Relaxed structures: I4/mmm In(101) on P4/mmm TiAl(110)

5 cells of In(101) on 3 of TiAl(110), with [13-1] along [1-1-1]; the film is strained by +2.7% and −1.2% in the plane and −1.0% along its normal. The learned potential PET-MAD placed the film on the substrate, for up to three pairs of terminations. DFT then relaxed up to 6 Å on each side of the interface, with the rest of the substrate held and the rest of the film rigid, and the same atoms of each slab alone.

The interface (Al18In25Ti18), relaxed in r2SCAN+rVV10:
61
Lattice="3.9686 4.0613 0 -7.9371 4.0613 0 0 0 35.84" pbc="T T F"
Al -0.003 2.028 6.573
Ti -5.957 4.061 6.572
Ti -1.988 4.061 6.572
Ti 1.981 4.061 6.572
Al -3.971 6.089 6.573
Al -0.003 6.089 6.573
Al -1.984 2.029 8.505
Ti -3.968 4.059 8.541
Ti 0.001 4.059 8.541
Al -5.953 6.09 8.505
Al -1.985 6.09 8.505
Ti -3.968 8.121 8.541
Al -0.001 2.03 10.506
Ti -5.953 4.061 10.51
Ti -1.985 4.061 10.51
Ti 1.984 4.061 10.51
Al -3.97 6.091 10.506
Al -0.001 6.091 10.506
Ti -7.929 4.065 12.449
Al -1.985 2.025 12.484
Ti -3.965 4.058 12.452
Ti -0.005 4.054 12.453
Al -5.947 6.092 12.485
Al -1.983 6.089 12.49
Al 0.003 2.024 14.448
Ti -2.001 4.045 14.432
Ti -5.929 4.068 14.433
Ti 1.991 4.055 14.424
Al -3.952 6.096 14.468
Al -0.005 6.078 14.472
Al -1.993 1.992 16.343
Al 2.003 2.054 16.316
Al -1.973 6.082 16.336
Ti -0.017 4.026 16.453
Ti -7.894 4.073 16.484
Ti -3.973 4.054 16.501
In 0.113 2.044 18.713
In -2.083 4.247 18.697
In -4.466 6.408 18.741
In -5.723 3.654 18.801
In 0.754 5.427 18.871
In 0.248 0.455 21.408
In 1.135 3.674 21.402
In -1.335 6.087 21.386
In -2.113 2.909 21.461
In -4.52 5.299 21.526
In -1.623 1.555 24.187
In 1.552 2.367 24.187
In -4.004 3.991 24.187
In -0.829 4.804 24.187
In -3.21 7.24 24.187
In -3.483 2.117 26.787
In -0.308 2.929 26.787
In 2.867 3.741 26.787
In -5.864 4.553 26.787
In -2.689 5.366 26.787
In 0.218 1.071 29.478
In -2.163 3.508 29.478
In 1.011 4.32 29.478
In -4.545 5.944 29.478
In -1.37 6.757 29.478

The strained slab of I4/mmm In(101) alone (In25), relaxed in r2SCAN+rVV10:
25
Lattice="3.9686 4.0613 0 -7.9371 4.0613 0 0 0 24" pbc="T T F"
In -0.229 2.31 6.628
In 2.946 3.123 6.63
In -5.785 3.935 6.629
In -2.61 4.747 6.629
In 0.564 5.559 6.627
In 0.32 0.578 9.321
In -2.062 3.014 9.32
In 1.113 3.828 9.32
In -4.442 5.451 9.321
In -1.268 6.264 9.32
In -1.573 1.25 11.988
In 1.602 2.062 11.988
In -3.954 3.687 11.988
In -0.779 4.499 11.988
In -3.16 6.936 11.988
In -3.433 1.812 14.589
In -0.258 2.624 14.589
In 2.917 3.437 14.589
In -5.814 4.249 14.589
In -2.639 5.061 14.589
In 0.268 0.766 17.28
In -2.113 3.203 17.28
In 1.061 4.016 17.28
In -4.494 5.64 17.28
In -1.32 6.452 17.28
